Relaxed structures: I-4 Ti3Ge(110) on Pbcn Mo2C(010)

2 cells of Ti3Ge(110) on 3 of Mo2C(010), with [001] along [001]; the film is strained by +1.5% and −1.7% in the plane and +0.2% along its normal. The learned potential PET-MAD placed the film on the substrate, for up to three pairs of terminations. DFT then relaxed up to 6 Å on each side of the interface, with the rest of the substrate held and the rest of the film rigid, and the same atoms of each slab alone.

The interface (24 C, 16 Ge, 48 Mo and 48 Ti atoms), relaxed in r2SCAN+rVV10:
136
Lattice="0 5.2073 0 -14.1628 0 0 0 0 38.4" pbc="T T F"
C -11.804 3.9 6.766
C -7.083 3.9 6.766
C -2.362 3.9 6.766
Mo -10.554 0.239 7.098
Mo -5.833 0.239 7.098
Mo -1.112 0.239 7.098
Mo -13.056 2.352 7.1
Mo -8.335 2.352 7.1
Mo -3.614 2.352 7.1
C -11.803 1.297 8.296
C -7.082 1.297 8.296
C -2.361 1.297 8.296
Mo -10.54 3.008 8.312
Mo -5.819 3.008 8.312
Mo -1.098 3.008 8.312
Mo -13.065 4.793 8.312
Mo -8.344 4.793 8.312
Mo -3.623 4.793 8.312
Mo -10.654 0.425 9.888
Mo -5.933 0.425 9.888
Mo -1.212 0.425 9.888
Mo -12.952 2.175 9.887
Mo -8.231 2.175 9.887
Mo -3.511 2.175 9.887
C -9.442 3.903 9.897
C -4.721 3.903 9.897
C 0 3.903 9.897
C -9.442 1.301 11.356
C -4.721 1.301 11.356
C 0 1.301 11.356
Mo -10.65 3.016 11.354
Mo -5.929 3.016 11.354
Mo -1.208 3.016 11.354
Mo -12.957 4.793 11.357
Mo -8.236 4.793 11.357
Mo -3.515 4.793 11.357
Mo -10.589 0.417 12.907
Mo -5.866 0.398 12.902
Mo -1.15 0.423 12.906
Mo -13.013 2.196 12.901
Mo -8.293 2.175 12.913
Mo -3.576 2.19 12.906
C -11.801 3.911 12.888
C -7.082 3.894 12.896
C -2.363 3.907 12.899
Mo -10.575 3.012 14.333
Mo -1.138 3.023 14.345
Mo -13.022 4.82 14.337
Mo -8.306 4.789 14.341
C -11.797 1.313 14.398
C -7.078 1.285 14.395
C -2.358 1.306 14.398
Mo -5.867 2.997 14.36
Mo -3.572 4.79 14.368
Mo -10.627 0.396 15.922
Mo -5.915 0.375 15.925
Mo -1.186 0.485 15.947
Mo -3.535 2.144 15.934
Mo -12.971 2.236 15.917
Mo -8.248 2.15 15.938
C -9.446 3.869 15.928
C -4.703 3.873 15.936
C -14.151 3.971 15.922
Mo -10.697 2.881 17.309
Mo -5.936 2.934 17.314
Mo -1.262 3.044 17.277
Mo -3.459 4.782 17.34
Mo -8.182 4.867 17.274
Mo -12.916 4.958 17.287
C -4.734 1.221 17.428
C -14.136 1.433 17.474
C -9.481 1.25 17.556
Ti -5.927 0.343 18.944
Ti -1.095 0.397 18.942
Ti -8.277 2.514 18.872
Ti -13.058 2.761 18.933
Ti -10.565 4.93 18.865
Ti -3.521 1.919 18.969
Ge -5.792 2.946 19.914
Ge -1.356 2.971 19.859
Ge -8.236 5.139 19.905
Ge -12.815 0.206 19.956
Ti -10.691 2.03 20.395
Ti -3.566 4.544 20.36
Ti -7.744 1.788 21.566
Ti -0.574 4.468 21.658
Ti -2.244 1.446 21.757
Ti -4.869 1.544 21.941
Ti -13.528 1.837 21.863
Ti -9.344 3.996 21.857
Ti -6.419 4.414 21.921
Ti -11.943 4.133 22.035
Ti -10.507 1.91 23.16
Ti -3.433 4.55 23.154
Ge -8.327 0.333 23.63
Ge -1.261 2.938 23.625
Ti -0.887 0.354 24.128
Ge -12.462 0.559 24.133
Ti -7.968 2.958 24.128
Ge -5.381 3.163 24.133
Ti -5.912 0.546 24.537
Ti -12.994 3.15 24.537
Ti -3.363 1.704 24.67
Ti -10.445 4.307 24.67
Ti -10.889 1.703 26.079
Ti -3.807 4.307 26.079
Ti -8.337 0.528 26.213
Ti -1.255 3.132 26.213
Ti -13.363 0.328 26.621
Ge -1.784 0.573 26.616
Ti -6.281 2.932 26.621
Ge -8.866 3.176 26.616
Ge -5.883 0.311 27.154
Ge -12.965 2.915 27.154
Ti -3.745 1.956 27.599
Ti -10.826 4.56 27.599
Ti -0.756 1.777 28.725
Ti -7.837 4.381 28.725
Ti -9.287 1.546 28.817
Ti -2.205 4.15 28.817
Ti -12.002 1.535 29.19
Ti -6.369 1.764 29.239
Ti -4.921 4.138 29.19
Ti -13.451 4.367 29.239
Ti -3.429 1.991 30.326
Ti -10.511 4.595 30.326
Ge -1.217 0.394 30.89
Ge -8.298 2.998 30.89
Ti -7.941 0.409 31.134
Ti -0.86 3.013 31.134
Ge -5.409 0.511 31.523
Ge -12.49 3.115 31.523
Ti -12.915 0.476 31.606
Ti -5.833 3.079 31.606
Ti -10.374 1.79 31.673
Ti -3.292 4.394 31.673

The strained slab of I-4 Ti3Ge(110) alone (16 Ge and 48 Ti atoms), relaxed in r2SCAN+rVV10:
64
Lattice="0 5.2073 0 -14.1628 0 0 0 0 25.6" pbc="T T F"
Ti -1.302 0.568 6.633
Ti -3.822 1.795 6.571
Ti -8.383 3.172 6.633
Ti -10.904 4.399 6.571
Ge -8.831 0.577 6.687
Ge -1.75 3.18 6.688
Ti -6.272 0.48 7.002
Ti -13.353 3.084 7.002
Ge -12.994 0.446 7.223
Ge -5.912 3.049 7.223
Ti -10.807 2.02 7.872
Ti -3.726 4.624 7.872
Ti -7.832 1.793 8.942
Ti -0.75 4.397 8.942
Ti -2.228 1.556 9.003
Ti -9.309 4.159 9.002
Ti -4.92 1.589 9.323
Ti -12.002 4.192 9.322
Ti -13.464 1.801 9.425
Ti -6.383 4.404 9.425
Ti -10.489 1.974 10.566
Ti -3.408 4.578 10.566
Ge -8.331 0.331 11.018
Ge -1.249 2.935 11.018
Ti -0.857 0.36 11.548
Ti -7.938 2.963 11.548
Ge -12.432 0.564 11.552
Ge -5.351 3.168 11.552
Ti -5.882 0.551 11.957
Ti -12.964 3.155 11.957
Ti -3.333 1.709 12.089
Ti -10.415 4.312 12.089
Ti -10.859 1.708 13.499
Ti -3.777 4.312 13.499
Ti -8.306 0.533 13.632
Ti -1.225 3.137 13.632
Ti -13.332 0.333 14.04
Ge -1.754 0.578 14.035
Ti -6.251 2.937 14.04
Ge -8.835 3.181 14.035
Ge -5.853 0.316 14.573
Ge -12.935 2.92 14.573
Ti -3.715 1.962 15.018
Ti -10.796 4.565 15.018
Ti -0.726 1.782 16.144
Ti -7.807 4.386 16.144
Ti -9.257 1.552 16.236
Ti -2.175 4.155 16.236
Ti -11.972 1.54 16.61
Ti -4.891 4.143 16.61
Ti -6.339 1.769 16.658
Ti -13.421 4.372 16.658
Ti -3.399 1.996 17.745
Ti -10.481 4.6 17.745
Ge -1.187 0.4 18.309
Ge -8.268 3.003 18.309
Ti -7.911 0.414 18.553
Ti -0.83 3.018 18.553
Ge -5.378 0.516 18.942
Ge -12.46 3.12 18.942
Ti -12.885 0.481 19.025
Ti -5.803 3.085 19.025
Ti -10.344 1.796 19.092
Ti -3.262 4.399 19.092

The interface (24 C, 16 Ge, 48 Mo and 48 Ti atoms), relaxed in r2SCAN+rVV10:
136
Lattice="0 5.2073 0 -14.1628 0 0 0 0 38.4" pbc="T T F"
C -11.803 1.304 6.774
C -7.083 1.304 6.774
C -2.362 1.304 6.774
Mo -10.823 3.021 6.996
Mo -6.102 3.021 6.996
Mo -1.382 3.021 6.996
Mo -12.772 4.79 6.997
Mo -8.051 4.79 6.997
Mo -3.33 4.79 6.997
C -14.161 3.905 8.304
C -9.44 3.905 8.304
C -4.719 3.905 8.304
Mo -10.652 0.409 8.368
Mo -5.931 0.409 8.368
Mo -1.21 0.409 8.368
Mo -12.954 2.192 8.369
Mo -8.233 2.192 8.369
Mo -3.513 2.192 8.369
C -9.443 1.301 9.85
C -4.722 1.301 9.85
C -0.001 1.301 9.85
Mo -10.64 3.012 9.822
Mo -5.919 3.012 9.822
Mo -1.198 3.012 9.822
Mo -12.967 4.797 9.824
Mo -8.246 4.797 9.824
Mo -3.526 4.797 9.824
Mo -10.597 0.409 11.367
Mo -5.876 0.409 11.367
Mo -1.155 0.409 11.367
Mo -13.008 2.193 11.368
Mo -8.287 2.193 11.368
Mo -3.566 2.193 11.368
C -11.802 3.904 11.36
C -7.081 3.904 11.36
C -2.36 3.904 11.36
C -11.802 1.3 12.84
C -7.079 1.3 12.846
C -2.366 1.303 12.848
Mo -10.599 3.014 12.841
Mo -5.884 3.021 12.85
Mo -1.165 3.019 12.849
Mo -13.004 4.791 12.841
Mo -8.285 4.796 12.846
Mo -3.553 4.785 12.857
Mo -10.651 0.415 14.382
Mo -5.936 0.406 14.393
Mo -1.202 0.407 14.383
Mo -12.952 2.19 14.381
Mo -8.238 2.207 14.377
Mo -3.513 2.188 14.409
C -14.145 3.907 14.383
C -9.453 3.909 14.399
C -4.737 3.897 14.391
C -9.441 1.309 15.848
C -4.716 1.302 15.872
C -0.004 1.287 15.864
Mo -10.691 3.002 15.865
Mo -5.941 3.023 15.899
Mo -1.203 3.023 15.859
Mo -12.953 4.783 15.897
Mo -8.204 4.815 15.855
Mo -3.518 4.764 15.872
Mo -5.874 0.403 17.343
Mo -1.264 0.454 17.325
Mo -13.05 2.292 17.326
Mo -8.333 2.328 17.321
Mo -10.528 0.283 17.359
Mo -3.477 2.122 17.364
C -2.333 3.859 17.405
C -7.11 3.98 17.472
C -11.76 3.882 17.554
Ti -10.675 2.369 18.836
Ti -8.203 0.106 18.905
Ti -5.977 2.917 18.916
Ti -1.112 3.014 18.909
Ti -3.588 4.52 18.912
Ti -12.972 5.144 18.852
Ge -5.757 0.29 19.897
Ge -1.294 0.351 19.922
Ge -12.99 2.552 19.917
Ge -8.415 2.773 19.973
Ti -3.516 1.897 20.318
Ti -10.534 4.636 20.396
Ti -13.481 4.404 21.573
Ti -6.483 1.849 21.675
Ti -4.81 4.011 21.774
Ti -11.876 1.392 21.862
Ti -0.636 1.816 21.915
Ti -2.191 4.152 21.938
Ti -7.686 4.429 21.856
Ti -9.281 1.521 22.061
Ti -3.617 1.929 23.153
Ti -10.713 4.507 23.161
Ge -5.789 0.322 23.631
Ge -12.893 2.933 23.634
Ti -13.248 0.347 24.132
Ge -1.672 0.552 24.137
Ti -6.167 2.951 24.132
Ge -8.754 3.155 24.137
Ti -8.222 0.538 24.541
Ti -1.141 3.142 24.541
Ti -10.771 1.696 24.674
Ti -3.69 4.3 24.674
Ti -3.246 1.696 26.083
Ti -10.327 4.299 26.083
Ti -5.798 0.521 26.217
Ti -12.88 3.124 26.217
Ti -0.772 0.321 26.625
Ge -12.351 0.565 26.62
Ti -7.854 2.924 26.625
Ge -5.269 3.169 26.62
Ge -8.251 0.304 27.158
Ge -1.17 2.907 27.158
Ti -10.39 1.949 27.603
Ti -3.309 4.553 27.603
Ti -13.379 1.77 28.729
Ti -6.297 4.374 28.729
Ti -4.848 1.539 28.821
Ti -11.929 4.143 28.821
Ti -2.132 1.527 29.194
Ti -7.765 1.756 29.243
Ti -9.214 4.131 29.194
Ti -0.684 4.36 29.243
Ti -10.705 1.984 30.33
Ti -3.624 4.587 30.33
Ge -12.918 0.387 30.894
Ge -5.837 2.991 30.894
Ti -6.194 0.402 31.138
Ti -13.275 3.006 31.138
Ge -8.726 0.504 31.527
Ge -1.645 3.108 31.527
Ti -1.22 0.468 31.61
Ti -8.301 3.072 31.61
Ti -3.761 1.783 31.677
Ti -10.842 4.387 31.677
